Relaxed structures from a DFT study of an adlayer of dmbd on Ru(10-15)

They can include metastable forms and reference structures, such as a clean host or a free molecule. Learned potentials proposed many of the starting structures, and made any amorphous part.

A slab (C6H10Ru100), relaxed in rev-vdW-DF2 with the first 50 atoms held:
116
Lattice="14.2115 0 0 -6.4626 11.9131 0 0 0 25" pbc="T T F"
Ru 7.378 0.919 6
Ru 6.086 3.301 6
Ru 4.793 5.684 6
Ru 3.501 8.067 6
Ru 2.208 10.449 6
Ru 0.273 0.148 6.134
Ru -1.02 2.53 6.134
Ru -2.312 4.913 6.134
Ru -3.605 7.296 6.134
Ru -4.897 9.678 6.134
Ru 4.793 1.058 6.803
Ru 3.501 3.441 6.803
Ru 2.208 5.824 6.803
Ru 0.916 8.206 6.803
Ru -0.377 10.589 6.803
Ru 11.899 0.287 6.937
Ru 10.607 2.67 6.937
Ru 9.314 5.053 6.937
Ru 8.022 7.435 6.937
Ru 6.729 9.818 6.937
Ru 2.208 1.198 7.607
Ru 0.916 3.581 7.607
Ru -0.377 5.963 7.607
Ru -1.669 8.346 7.607
Ru -2.962 10.729 7.607
Ru 9.314 0.427 7.741
Ru 8.022 2.81 7.741
Ru 6.729 5.192 7.741
Ru 5.437 7.575 7.741
Ru 4.144 9.957 7.741
Ru -0.377 1.338 8.411
Ru -1.669 3.72 8.411
Ru -2.962 6.103 8.411
Ru -4.254 8.485 8.411
Ru -5.547 10.868 8.411
Ru 6.729 0.567 8.544
Ru 5.437 2.949 8.544
Ru 4.144 5.332 8.544
Ru 2.852 7.714 8.544
Ru 1.559 10.097 8.544
Ru 11.25 1.477 9.214
Ru 9.957 3.86 9.214
Ru 8.665 6.242 9.214
Ru 7.372 8.625 9.214
Ru 6.08 11.008 9.214
Ru 4.144 0.706 9.348
Ru 2.852 3.089 9.348
Ru 1.559 5.471 9.348
Ru 0.267 7.854 9.348
Ru -1.026 10.237 9.348
Ru 8.675 1.623 10.014
Ru 7.384 4.005 10.015
Ru 6.088 6.383 10.01
Ru 4.795 8.769 10.011
Ru 3.501 11.154 10.012
Ru 1.565 0.848 10.117
Ru 0.276 3.23 10.121
Ru -1.017 5.615 10.116
Ru -2.308 7.995 10.115
Ru -3.604 10.379 10.114
Ru 6.078 1.758 10.796
Ru 4.785 4.141 10.799
Ru 3.492 6.522 10.798
Ru 2.203 8.904 10.799
Ru 0.91 11.288 10.798
Ru 13.174 0.975 10.947
Ru 11.875 3.365 10.941
Ru 10.586 5.747 10.944
Ru 8.011 10.517 10.932
Ru 9.3 8.124 10.951
Ru -0.399 9.032 11.646
Ru -1.69 11.415 11.647
Ru 10.588 1.115 11.742
Ru 3.47 1.885 11.651
Ru 9.291 3.501 11.747
Ru 2.177 4.267 11.652
Ru 7.999 5.885 11.732
Ru 0.888 6.649 11.653
Ru 6.713 8.274 11.709
Ru 5.42 10.652 11.72
Ru 0.87 2.013 12.341
Ru -0.422 4.403 12.335
Ru -1.709 6.788 12.333
Ru -2.961 9.178 12.322
Ru -4.282 11.551 12.324
Ru 7.969 1.241 12.474
Ru 6.674 3.623 12.474
Ru 5.382 6.002 12.473
Ru 4.087 8.389 12.473
Ru 2.799 10.771 12.473
Ru 12.562 2.213 13.09
Ru 11.288 4.593 13.091
Ru 10.018 6.985 13.123
Ru 8.738 9.34 13.145
Ru 7.441 11.743 13.143
Ru 5.482 1.431 13.233
Ru 4.19 3.811 13.235
Ru 2.902 6.199 13.236
Ru 1.608 8.583 13.237
Ru 0.313 10.963 13.236
H 5.911 8.73 14.843
H 6.885 7.271 15.078
C 9.304 8.361 15.075
C 8.049 9.089 15.145
H 5.887 10.808 15.135
C 8.067 10.551 15.248
C 6.852 11.323 15.162
H 9.218 7.274 15.29
C 6.773 8.32 15.389
H -3.98 10.906 15.448
H -3.996 8.801 15.484
H 1.464 0.417 15.713
H 13.295 0.352 15.723
C -4.94 11.243 15.862
H 6.535 8.342 16.468
H -4.929 11.043 16.949

A slab (C6H10Ru100), relaxed in rev-vdW-DF2 with the first 50 atoms held:
116
Lattice="14.2115 0 0 -6.4626 11.9131 0 0 0 25" pbc="T T F"
Ru 7.378 0.919 6
Ru 6.086 3.301 6
Ru 4.793 5.684 6
Ru 3.501 8.067 6
Ru 2.208 10.449 6
Ru 0.273 0.148 6.134
Ru -1.02 2.53 6.134
Ru -2.312 4.913 6.134
Ru -3.605 7.296 6.134
Ru -4.897 9.678 6.134
Ru 4.793 1.058 6.803
Ru 3.501 3.441 6.803
Ru 2.208 5.824 6.803
Ru 0.916 8.206 6.803
Ru -0.377 10.589 6.803
Ru 11.899 0.287 6.937
Ru 10.607 2.67 6.937
Ru 9.314 5.053 6.937
Ru 8.022 7.435 6.937
Ru 6.729 9.818 6.937
Ru 2.208 1.198 7.607
Ru 0.916 3.581 7.607
Ru -0.377 5.963 7.607
Ru -1.669 8.346 7.607
Ru -2.962 10.729 7.607
Ru 9.314 0.427 7.741
Ru 8.022 2.81 7.741
Ru 6.729 5.192 7.741
Ru 5.437 7.575 7.741
Ru 4.144 9.957 7.741
Ru -0.377 1.338 8.411
Ru -1.669 3.72 8.411
Ru -2.962 6.103 8.411
Ru -4.254 8.485 8.411
Ru -5.547 10.868 8.411
Ru 6.729 0.567 8.544
Ru 5.437 2.949 8.544
Ru 4.144 5.332 8.544
Ru 2.852 7.714 8.544
Ru 1.559 10.097 8.544
Ru 11.25 1.477 9.214
Ru 9.957 3.86 9.214
Ru 8.665 6.242 9.214
Ru 7.372 8.625 9.214
Ru 6.08 11.008 9.214
Ru 4.144 0.706 9.348
Ru 2.852 3.089 9.348
Ru 1.559 5.471 9.348
Ru 0.267 7.854 9.348
Ru -1.026 10.237 9.348
Ru 8.674 1.625 10.015
Ru 7.383 4.007 10.015
Ru 6.091 6.386 10.015
Ru 4.795 8.764 10.012
Ru 3.499 11.153 10.012
Ru 1.568 0.845 10.114
Ru 0.278 3.231 10.116
Ru -1.014 5.614 10.116
Ru -2.31 7.994 10.116
Ru -3.602 10.378 10.118
Ru 6.079 1.756 10.797
Ru 4.787 4.141 10.798
Ru 3.495 6.524 10.8
Ru 2.201 8.904 10.8
Ru 0.908 11.286 10.799
Ru 13.167 0.993 10.941
Ru 11.877 3.359 10.947
Ru 10.59 5.733 10.942
Ru 9.292 8.133 10.948
Ru 7.999 10.514 10.92
Ru -1.699 11.416 11.65
Ru 10.585 1.113 11.728
Ru 3.473 1.885 11.652
Ru 9.294 3.495 11.746
Ru 2.18 4.267 11.652
Ru 8.002 5.884 11.746
Ru 0.89 6.652 11.651
Ru 6.717 8.275 11.72
Ru -0.405 9.031 11.651
Ru 5.412 10.643 11.704
Ru 0.9 2.034 12.316
Ru -0.416 4.397 12.335
Ru -1.71 6.783 12.332
Ru -2.993 9.162 12.33
Ru -4.282 11.54 12.323
Ru 7.968 1.237 12.474
Ru 6.676 3.624 12.474
Ru 5.385 6.006 12.475
Ru 4.087 8.387 12.477
Ru 2.793 10.769 12.476
Ru 12.61 2.211 13.126
Ru 11.304 4.584 13.093
Ru 10.006 6.946 13.092
Ru 8.737 9.371 13.144
Ru 7.398 11.742 13.141
Ru 5.481 1.433 13.235
Ru 4.193 3.813 13.236
Ru 2.902 6.194 13.236
Ru 1.608 8.581 13.237
Ru 0.308 10.965 13.237
H 5.373 10.211 14.855
C 12.986 0.733 15.002
H 6.203 8.671 15.099
H 11.99 0.333 15.206
C 7.548 10.362 15.19
C 7.693 11.813 15.249
H 13.11 1.787 15.335
C 8.684 9.475 15.291
H 2.121 0.071 15.351
C 6.19 9.726 15.406
H 1.246 1.606 15.482
H -4.569 9.88 15.631
H 8.471 8.476 15.69
C 1.214 0.542 15.758
H 5.947 9.768 16.484
H 1.256 0.468 16.86

A slab (C6H10Ru100), relaxed in rev-vdW-DF2 with the first 50 atoms held:
116
Lattice="14.2115 0 0 -6.4626 11.9131 0 0 0 25" pbc="T T F"
Ru 7.378 0.919 6
Ru 6.086 3.301 6
Ru 4.793 5.684 6
Ru 3.501 8.067 6
Ru 2.208 10.449 6
Ru 0.273 0.148 6.134
Ru -1.02 2.53 6.134
Ru -2.312 4.913 6.134
Ru -3.605 7.296 6.134
Ru -4.897 9.678 6.134
Ru 4.793 1.058 6.803
Ru 3.501 3.441 6.803
Ru 2.208 5.824 6.803
Ru 0.916 8.206 6.803
Ru -0.377 10.589 6.803
Ru 11.899 0.287 6.937
Ru 10.607 2.67 6.937
Ru 9.314 5.053 6.937
Ru 8.022 7.435 6.937
Ru 6.729 9.818 6.937
Ru 2.208 1.198 7.607
Ru 0.916 3.581 7.607
Ru -0.377 5.963 7.607
Ru -1.669 8.346 7.607
Ru -2.962 10.729 7.607
Ru 9.314 0.427 7.741
Ru 8.022 2.81 7.741
Ru 6.729 5.192 7.741
Ru 5.437 7.575 7.741
Ru 4.144 9.957 7.741
Ru -0.377 1.338 8.411
Ru -1.669 3.72 8.411
Ru -2.962 6.103 8.411
Ru -4.254 8.485 8.411
Ru -5.547 10.868 8.411
Ru 6.729 0.567 8.544
Ru 5.437 2.949 8.544
Ru 4.144 5.332 8.544
Ru 2.852 7.714 8.544
Ru 1.559 10.097 8.544
Ru 11.25 1.477 9.214
Ru 9.957 3.86 9.214
Ru 8.665 6.242 9.214
Ru 7.372 8.625 9.214
Ru 6.08 11.008 9.214
Ru 4.144 0.706 9.348
Ru 2.852 3.089 9.348
Ru 1.559 5.471 9.348
Ru 0.267 7.854 9.348
Ru -1.026 10.237 9.348
Ru 8.674 1.624 10.01
Ru 7.381 4.003 10.012
Ru 6.087 6.386 10.019
Ru 4.796 8.77 10.024
Ru 3.502 11.156 10.018
Ru 1.568 0.848 10.112
Ru 0.271 3.229 10.11
Ru -1.02 5.615 10.11
Ru -2.308 8 10.116
Ru -3.6 10.381 10.114
Ru 6.075 1.757 10.796
Ru 4.78 4.137 10.796
Ru 3.486 6.527 10.779
Ru 2.2 8.908 10.768
Ru 0.909 11.285 10.794
Ru 13.171 0.978 10.933
Ru 11.878 3.36 10.934
Ru 10.589 5.742 10.934
Ru 9.295 8.124 10.934
Ru 8.002 10.509 10.933
Ru 2.179 4.253 11.619
Ru 0.887 6.651 11.626
Ru 10.583 1.113 11.749
Ru 3.478 1.89 11.656
Ru 9.294 3.501 11.742
Ru 7.995 5.88 11.745
Ru 6.7 8.259 11.747
Ru -0.387 9.025 11.653
Ru 5.411 10.643 11.747
Ru -1.695 11.415 11.661
Ru 0.873 2.019 12.332
Ru -0.417 4.398 12.327
Ru -1.71 6.786 12.331
Ru -3.007 9.167 12.335
Ru -4.295 11.55 12.333
Ru 7.969 1.247 12.469
Ru 6.67 3.63 12.473
Ru 5.408 6.016 12.457
Ru 4.093 8.403 12.463
Ru 2.795 10.783 12.472
Ru 12.588 2.202 13.082
Ru 11.301 4.587 13.084
Ru 10.005 6.966 13.082
Ru 8.707 9.349 13.08
Ru 7.415 11.731 13.081
Ru 5.488 1.433 13.231
Ru 0.312 10.98 13.23
Ru 4.201 3.782 13.269
Ru 2.859 6.167 13.283
Ru 1.566 8.567 13.292
C 3.368 5.025 15.135
H 0.687 5.415 15.143
C 3.331 6.469 15.334
C 2.04 7.149 15.34
H 4.681 8.189 15.253
H 2.511 4.417 15.442
H 4.342 4.561 15.407
H 5.485 6.618 15.404
H -0.118 6.965 15.404
C 1.943 8.593 15.41
C 0.773 6.378 15.667
C 4.599 7.193 15.715
H 2.838 9.171 15.655
H 1.039 8.983 15.891
H 0.748 6.178 16.754
H 4.643 7.327 16.812

A slab (C6H10Ru100), relaxed in rev-vdW-DF2 with the first 50 atoms held:
116
Lattice="14.2115 0 0 -6.4626 11.9131 0 0 0 25" pbc="T T F"
Ru 7.378 0.919 6
Ru 6.086 3.301 6
Ru 4.793 5.684 6
Ru 3.501 8.067 6
Ru 2.208 10.449 6
Ru 0.273 0.148 6.134
Ru -1.02 2.53 6.134
Ru -2.312 4.913 6.134
Ru -3.605 7.296 6.134
Ru -4.897 9.678 6.134
Ru 4.793 1.058 6.803
Ru 3.501 3.441 6.803
Ru 2.208 5.824 6.803
Ru 0.916 8.206 6.803
Ru -0.377 10.589 6.803
Ru 11.899 0.287 6.937
Ru 10.607 2.67 6.937
Ru 9.314 5.053 6.937
Ru 8.022 7.435 6.937
Ru 6.729 9.818 6.937
Ru 2.208 1.198 7.607
Ru 0.916 3.581 7.607
Ru -0.377 5.963 7.607
Ru -1.669 8.346 7.607
Ru -2.962 10.729 7.607
Ru 9.314 0.427 7.741
Ru 8.022 2.81 7.741
Ru 6.729 5.192 7.741
Ru 5.437 7.575 7.741
Ru 4.144 9.957 7.741
Ru -0.377 1.338 8.411
Ru -1.669 3.72 8.411
Ru -2.962 6.103 8.411
Ru -4.254 8.485 8.411
Ru -5.547 10.868 8.411
Ru 6.729 0.567 8.544
Ru 5.437 2.949 8.544
Ru 4.144 5.332 8.544
Ru 2.852 7.714 8.544
Ru 1.559 10.097 8.544
Ru 11.25 1.477 9.214
Ru 9.957 3.86 9.214
Ru 8.665 6.242 9.214
Ru 7.372 8.625 9.214
Ru 6.08 11.008 9.214
Ru 4.144 0.706 9.348
Ru 2.852 3.089 9.348
Ru 1.559 5.471 9.348
Ru 0.267 7.854 9.348
Ru -1.026 10.237 9.348
Ru 8.677 1.623 10.014
Ru 7.381 3.999 10.01
Ru 6.085 6.385 10.007
Ru 4.791 8.773 10.009
Ru 3.506 11.154 10.014
Ru 1.572 0.851 10.118
Ru 0.279 3.234 10.11
Ru -1.014 5.617 10.118
Ru -2.31 7.998 10.12
Ru -3.601 10.379 10.119
Ru 6.079 1.759 10.798
Ru 4.785 4.14 10.798
Ru 3.493 6.522 10.799
Ru 2.203 8.905 10.798
Ru 0.907 11.287 10.798
Ru 13.168 0.98 10.943
Ru 11.88 3.357 10.944
Ru 10.583 5.747 10.947
Ru 9.302 8.132 10.923
Ru 8.001 10.502 10.95
Ru 3.477 1.89 11.648
Ru 0.893 6.651 11.648
Ru 9.294 3.503 11.739
Ru 2.184 4.27 11.654
Ru 7.992 5.889 11.711
Ru 6.707 8.253 11.712
Ru -0.405 9.033 11.654
Ru 5.42 10.645 11.739
Ru -1.697 11.415 11.653
Ru 10.581 1.114 11.75
Ru 0.877 2.025 12.327
Ru -0.411 4.402 12.328
Ru -1.685 6.775 12.326
Ru -2.982 9.174 12.317
Ru -4.291 11.577 12.326
Ru 7.968 1.241 12.473
Ru 6.675 3.622 12.473
Ru 5.38 6.005 12.473
Ru 4.09 8.388 12.473
Ru 2.797 10.771 12.473
Ru 12.591 2.205 13.092
Ru 11.319 4.579 13.088
Ru 9.994 6.97 13.134
Ru 8.718 9.346 13.136
Ru 7.424 11.762 13.088
Ru 5.484 1.43 13.236
Ru 4.196 3.815 13.237
Ru 2.901 6.201 13.238
Ru 1.604 8.581 13.236
Ru 0.314 10.962 13.237
H 7.336 5.979 14.94
H 6.353 7.968 15.009
C -3.698 7.091 15.24
C 9.094 7.247 15.222
C 8.445 8.568 15.231
C -5.014 9.783 15.214
H 8.804 5.111 15.421
H -3.037 7.942 15.423
H -3.933 9.784 15.366
H 6.592 9.657 15.489
C 8.243 6.045 15.56
H -3.305 6.144 15.625
C 6.983 8.638 15.613
H -5.507 10.686 15.588
H 7.921 6.1 16.616
H 6.859 8.348 16.673

A slab (C6H10Ru100), relaxed in rev-vdW-DF2 with the first 50 atoms held:
116
Lattice="14.2115 0 0 -6.4626 11.9131 0 0 0 25" pbc="T T F"
Ru 7.378 0.919 6
Ru 6.086 3.301 6
Ru 4.793 5.684 6
Ru 3.501 8.067 6
Ru 2.208 10.449 6
Ru 0.273 0.148 6.134
Ru -1.02 2.53 6.134
Ru -2.312 4.913 6.134
Ru -3.605 7.296 6.134
Ru -4.897 9.678 6.134
Ru 4.793 1.058 6.803
Ru 3.501 3.441 6.803
Ru 2.208 5.824 6.803
Ru 0.916 8.206 6.803
Ru -0.377 10.589 6.803
Ru 11.899 0.287 6.937
Ru 10.607 2.67 6.937
Ru 9.314 5.053 6.937
Ru 8.022 7.435 6.937
Ru 6.729 9.818 6.937
Ru 2.208 1.198 7.607
Ru 0.916 3.581 7.607
Ru -0.377 5.963 7.607
Ru -1.669 8.346 7.607
Ru -2.962 10.729 7.607
Ru 9.314 0.427 7.741
Ru 8.022 2.81 7.741
Ru 6.729 5.192 7.741
Ru 5.437 7.575 7.741
Ru 4.144 9.957 7.741
Ru -0.377 1.338 8.411
Ru -1.669 3.72 8.411
Ru -2.962 6.103 8.411
Ru -4.254 8.485 8.411
Ru -5.547 10.868 8.411
Ru 6.729 0.567 8.544
Ru 5.437 2.949 8.544
Ru 4.144 5.332 8.544
Ru 2.852 7.714 8.544
Ru 1.559 10.097 8.544
Ru 11.25 1.477 9.214
Ru 9.957 3.86 9.214
Ru 8.665 6.242 9.214
Ru 7.372 8.625 9.214
Ru 6.08 11.008 9.214
Ru 4.144 0.706 9.348
Ru 2.852 3.089 9.348
Ru 1.559 5.471 9.348
Ru 0.267 7.854 9.348
Ru -1.026 10.237 9.348
Ru 8.669 1.62 10.01
Ru 7.379 4.005 10.012
Ru 6.09 6.388 10.014
Ru 4.797 8.77 10.014
Ru 3.504 11.152 10.012
Ru 1.569 0.852 10.118
Ru 0.278 3.23 10.114
Ru -1.017 5.618 10.114
Ru -2.307 7.996 10.118
Ru -3.599 10.381 10.115
Ru 6.079 1.758 10.8
Ru 4.788 4.139 10.799
Ru 3.492 6.522 10.797
Ru 2.201 8.907 10.798
Ru 0.908 11.288 10.8
Ru 13.173 0.983 10.941
Ru 11.893 3.368 10.943
Ru 10.59 5.74 10.943
Ru 9.29 8.128 10.941
Ru 8.002 10.503 10.94
Ru 2.187 4.269 11.648
Ru 0.893 6.655 11.648
Ru 10.584 1.119 11.717
Ru 3.474 1.883 11.654
Ru 9.294 3.497 11.718
Ru 8 5.878 11.735
Ru 6.706 8.263 11.746
Ru -0.406 9.034 11.654
Ru 5.412 10.647 11.734
Ru -1.694 11.417 11.651
Ru 0.885 2.018 12.329
Ru -0.376 4.426 12.31
Ru -1.708 6.791 12.331
Ru -3.005 9.163 12.332
Ru -4.301 11.55 12.333
Ru 7.967 1.24 12.477
Ru 6.676 3.624 12.474
Ru 5.383 6.005 12.473
Ru 4.091 8.389 12.473
Ru 2.798 10.772 12.474
Ru 12.616 2.211 13.14
Ru 11.316 4.598 13.141
Ru 9.985 6.972 13.085
Ru 8.712 9.351 13.092
Ru 7.41 11.718 13.085
Ru 5.485 1.436 13.237
Ru 4.19 3.816 13.237
Ru 2.899 6.197 13.237
Ru 1.608 8.579 13.237
Ru 0.318 10.962 13.237
H 10.909 1.628 15.127
C 12.002 1.688 15.129
H 9.923 3.415 15.111
C 10.552 4.31 15.128
C -1.535 2.933 15.322
C -2.248 4.219 15.325
H 0.534 3.645 15.396
H -0.549 5.596 15.416
H 12.491 0.784 15.51
H 10.043 5.199 15.517
H 0.328 1.917 15.734
H -2.124 6.334 15.756
C -0.127 2.906 15.875
C -1.526 5.423 15.89
H -0.143 3.128 16.958
H -1.35 5.282 16.973

A slab (C12H20Ru100), relaxed in rev-vdW-DF2 with the first 50 atoms held:
132
Lattice="14.2115 0 0 -6.4626 11.9131 0 0 0 25" pbc="T T F"
Ru 7.378 0.919 6
Ru 6.086 3.301 6
Ru 4.793 5.684 6
Ru 3.501 8.067 6
Ru 2.208 10.449 6
Ru 0.273 0.148 6.134
Ru -1.02 2.53 6.134
Ru -2.312 4.913 6.134
Ru -3.605 7.296 6.134
Ru -4.897 9.678 6.134
Ru 4.793 1.058 6.803
Ru 3.501 3.441 6.803
Ru 2.208 5.824 6.803
Ru 0.916 8.206 6.803
Ru -0.377 10.589 6.803
Ru 11.899 0.287 6.937
Ru 10.607 2.67 6.937
Ru 9.314 5.053 6.937
Ru 8.022 7.435 6.937
Ru 6.729 9.818 6.937
Ru 2.208 1.198 7.607
Ru 0.916 3.581 7.607
Ru -0.377 5.963 7.607
Ru -1.669 8.346 7.607
Ru -2.962 10.729 7.607
Ru 9.314 0.427 7.741
Ru 8.022 2.81 7.741
Ru 6.729 5.192 7.741
Ru 5.437 7.575 7.741
Ru 4.144 9.957 7.741
Ru -0.377 1.338 8.411
Ru -1.669 3.72 8.411
Ru -2.962 6.103 8.411
Ru -4.254 8.485 8.411
Ru -5.547 10.868 8.411
Ru 6.729 0.567 8.544
Ru 5.437 2.949 8.544
Ru 4.144 5.332 8.544
Ru 2.852 7.714 8.544
Ru 1.559 10.097 8.544
Ru 11.25 1.477 9.214
Ru 9.957 3.86 9.214
Ru 8.665 6.242 9.214
Ru 7.372 8.625 9.214
Ru 6.08 11.008 9.214
Ru 4.144 0.706 9.348
Ru 2.852 3.089 9.348
Ru 1.559 5.471 9.348
Ru 0.267 7.854 9.348
Ru -1.026 10.237 9.348
Ru 8.673 1.626 10.021
Ru 7.383 4.008 10.014
Ru 6.087 6.383 10.011
Ru 4.793 8.768 10.019
Ru 3.5 11.153 10.024
Ru 1.566 0.849 10.117
Ru 0.275 3.228 10.121
Ru -1.023 5.612 10.112
Ru -2.311 7.994 10.111
Ru -3.602 10.381 10.116
Ru 6.081 1.758 10.79
Ru 4.783 4.142 10.794
Ru 3.488 6.521 10.794
Ru 2.198 8.91 10.777
Ru 0.911 11.293 10.765
Ru 13.176 0.975 10.947
Ru 11.875 3.365 10.94
Ru 10.587 5.746 10.943
Ru 9.303 8.123 10.949
Ru 8.013 10.516 10.934
Ru 0.884 6.636 11.62
Ru -0.396 9.031 11.619
Ru -1.673 11.407 11.647
Ru 10.583 1.11 11.747
Ru 3.471 1.885 11.659
Ru 2.18 4.273 11.657
Ru 7.999 5.888 11.732
Ru 6.706 8.273 11.715
Ru 5.412 10.646 11.726
Ru 9.287 3.497 11.754
Ru 0.872 2.012 12.345
Ru -0.424 4.401 12.337
Ru -1.706 6.782 12.328
Ru -2.957 9.181 12.318
Ru -4.281 11.555 12.326
Ru 7.965 1.252 12.475
Ru 6.673 3.63 12.472
Ru 5.373 6.011 12.474
Ru 4.106 8.396 12.461
Ru 2.797 10.784 12.468
Ru 12.56 2.21 13.088
Ru 11.29 4.592 13.089
Ru 10.026 6.983 13.122
Ru 8.757 9.341 13.144
Ru 7.442 11.738 13.144
Ru 5.478 1.45 13.226
Ru 4.192 3.815 13.231
Ru 2.904 6.176 13.267
Ru 1.563 8.555 13.291
Ru 0.264 10.951 13.293
H 6.012 8.654 14.793
H -0.731 7.825 15.095
C 9.383 8.39 15.069
H 5.921 10.765 15.146
H 7.007 7.241 15.152
C 1.957 7.407 15.151
C 8.116 9.094 15.154
C 8.103 10.557 15.248
C 6.872 11.304 15.168
H 9.324 7.302 15.293
H -1.521 9.39 15.312
C 0.636 9.543 15.33
H 3.303 10.537 15.341
H 1.082 6.796 15.392
C 6.856 8.3 15.403
C 1.917 8.846 15.37
H -3.951 10.956 15.428
C 0.559 10.987 15.423
H 2.912 6.928 15.46
H -3.92 8.849 15.463
C -0.651 8.789 15.616
H 4.051 8.952 15.626
H 13.295 0.331 15.731
H 1.469 0.447 15.699
H 1.456 11.548 15.697
C 3.162 9.562 15.835
C -4.913 11.275 15.852
H -0.352 11.387 15.884
H 6.573 8.376 16.47
H -0.721 8.6 16.704
H 3.112 9.739 16.925
H -4.888 11.078 16.94

A slab (C12H20Ru100), relaxed in rev-vdW-DF2 with the first 50 atoms held:
132
Lattice="14.2115 0 0 -6.4626 11.9131 0 0 0 25" pbc="T T F"
Ru 7.378 0.919 6
Ru 6.086 3.301 6
Ru 4.793 5.684 6
Ru 3.501 8.067 6
Ru 2.208 10.449 6
Ru 0.273 0.148 6.134
Ru -1.02 2.53 6.134
Ru -2.312 4.913 6.134
Ru -3.605 7.296 6.134
Ru -4.897 9.678 6.134
Ru 4.793 1.058 6.803
Ru 3.501 3.441 6.803
Ru 2.208 5.824 6.803
Ru 0.916 8.206 6.803
Ru -0.377 10.589 6.803
Ru 11.899 0.287 6.937
Ru 10.607 2.67 6.937
Ru 9.314 5.053 6.937
Ru 8.022 7.435 6.937
Ru 6.729 9.818 6.937
Ru 2.208 1.198 7.607
Ru 0.916 3.581 7.607
Ru -0.377 5.963 7.607
Ru -1.669 8.346 7.607
Ru -2.962 10.729 7.607
Ru 9.314 0.427 7.741
Ru 8.022 2.81 7.741
Ru 6.729 5.192 7.741
Ru 5.437 7.575 7.741
Ru 4.144 9.957 7.741
Ru -0.377 1.338 8.411
Ru -1.669 3.72 8.411
Ru -2.962 6.103 8.411
Ru -4.254 8.485 8.411
Ru -5.547 10.868 8.411
Ru 6.729 0.567 8.544
Ru 5.437 2.949 8.544
Ru 4.144 5.332 8.544
Ru 2.852 7.714 8.544
Ru 1.559 10.097 8.544
Ru 11.25 1.477 9.214
Ru 9.957 3.86 9.214
Ru 8.665 6.242 9.214
Ru 7.372 8.625 9.214
Ru 6.08 11.008 9.214
Ru 4.144 0.706 9.348
Ru 2.852 3.089 9.348
Ru 1.559 5.471 9.348
Ru 0.267 7.854 9.348
Ru -1.026 10.237 9.348
Ru 8.676 1.621 10.015
Ru 7.38 4.002 10.021
Ru 6.086 6.385 10.024
Ru 4.789 8.776 10.018
Ru 3.504 11.156 10.013
Ru 1.56 0.848 10.116
Ru 0.269 3.233 10.114
Ru -1.016 5.619 10.118
Ru -2.309 8 10.118
Ru -3.608 10.38 10.114
Ru 6.073 1.757 10.795
Ru 4.779 4.146 10.777
Ru 3.494 6.527 10.766
Ru 2.206 8.904 10.794
Ru 0.91 11.289 10.794
Ru 13.176 0.971 10.949
Ru 11.876 3.367 10.941
Ru 10.587 5.743 10.946
Ru 9.305 8.117 10.939
Ru 8.006 10.504 10.919
Ru 3.47 1.869 11.616
Ru 2.179 4.27 11.627
Ru 10.59 1.119 11.747
Ru 9.284 3.501 11.749
Ru 7.99 5.878 11.731
Ru 0.908 6.644 11.654
Ru 6.699 8.26 11.706
Ru -0.403 9.031 11.66
Ru 5.427 10.646 11.725
Ru -1.693 11.422 11.655
Ru 0.875 2.025 12.328
Ru -0.419 4.405 12.333
Ru -1.716 6.788 12.34
Ru -2.974 9.181 12.319
Ru -4.297 11.565 12.326
Ru 7.962 1.247 12.474
Ru 6.699 3.635 12.458
Ru 5.381 6.016 12.466
Ru 4.084 8.396 12.476
Ru 2.8 10.777 12.472
Ru 12.576 2.222 13.092
Ru 11.299 4.591 13.091
Ru 10.023 6.983 13.123
Ru 8.705 9.33 13.141
Ru 7.448 11.746 13.145
Ru 1.604 8.601 13.23
Ru 0.316 10.964 13.231
Ru 5.493 1.397 13.27
Ru 4.15 3.781 13.286
Ru 2.865 6.186 13.296
H 6.321 8.431 14.809
C 8.992 8.106 15.005
C 4.657 2.63 15.136
H 1.973 3.022 15.134
H 5.451 9.945 15.068
H 8.123 7.476 15.212
C 8.904 9.541 15.248
C 7.599 10.189 15.176
C 4.618 4.075 15.338
C 3.327 4.754 15.341
H 5.964 5.793 15.254
H 9.948 7.652 15.343
C 7.445 11.623 15.29
H 3.799 2.024 15.446
H 5.63 2.166 15.412
H 6.772 4.225 15.421
H 1.168 4.57 15.402
C 3.228 6.199 15.418
C 6.337 9.373 15.378
H -4.01 11.294 15.355
H -3.172 9.741 15.502
H 12.938 0.053 15.67
H 0.538 0.302 15.663
C 2.059 3.981 15.665
C 5.884 4.8 15.727
H 4.122 6.774 15.674
C -4.095 10.278 15.769
H 2.321 6.586 15.898
H 6.237 9.131 16.453
H 2.032 3.778 16.752
H 5.92 4.942 16.823
H -4.145 10.357 16.871
